Relaxed surfaces of K3Ag3P2 (R-3m)

Miller indices refer to the conventional cell with roughly a = 6.1 Å, c = 20.6 Å. A slab's termination, or an adsorbate's site, needn't be the most stable one. Unless it was free, the lattice is the bulk crystal's, which may come from another functional.

A (0001) slab (12 Ag, 12 K and 8 P atoms), relaxed in r2SCAN+rVV10:
32
Lattice="5.8681 0 0 0 10.1639 0 0 0 29.3557" pbc="T T F"
K 0 10.149 8.384
K 0 6.497 9.104
K 2.934 1.991 9.219
P 2.934 8.617 9.37
P 0 3.264 9.509
Ag 2.934 6.815 11.096
Ag 1.46 4.234 11.244
Ag 4.408 4.234 11.244
Ag 1.485 9.314 11.251
Ag 4.383 9.314 11.251
Ag 0 1.676 11.36
P 2.934 5.18 12.946
K 2.934 1.7 13.135
P 0 10.079 13.055
K 0 6.768 13.159
K 2.934 8.451 14.645
K 0 3.407 14.71
K 2.934 5.09 16.196
K 0 10.158 16.22
P 2.934 1.779 16.3
P 0 6.678 16.409
Ag 2.934 0.018 17.995
Ag 1.449 2.544 18.105
Ag 4.419 2.544 18.105
Ag 1.474 7.624 18.112
Ag 4.394 7.624 18.112
Ag 0 5.043 18.26
P 2.934 8.593 19.846
P 0 3.241 19.986
K 0 9.867 20.137
K 2.934 5.361 20.252
K 2.934 1.709 20.972

A (0001) slab (6 Ag, 6 K and 4 P atoms), relaxed in r2SCAN+rVV10 with the first 8 atoms held:
16
Lattice="5.8681 0 0 -2.9341 5.082 0 0 0 27.8347" pbc="T T F"
Ag 0 1.694 11.229
Ag -1.467 4.235 11.229
Ag 1.467 4.235 11.229
P 0 0 13.004
K 2.934 1.694 13.157
K 0 3.388 14.678
K 0 0 16.199
P 2.934 1.694 16.352
K 0 0 8.089
K 2.934 1.694 9.408
P 0 3.388 9.391
Ag -1.464 2.543 18.131
Ag 1.464 2.543 18.131
Ag 0 5.079 18.131
P 0 3.388 19.866
K 0 0 20.43
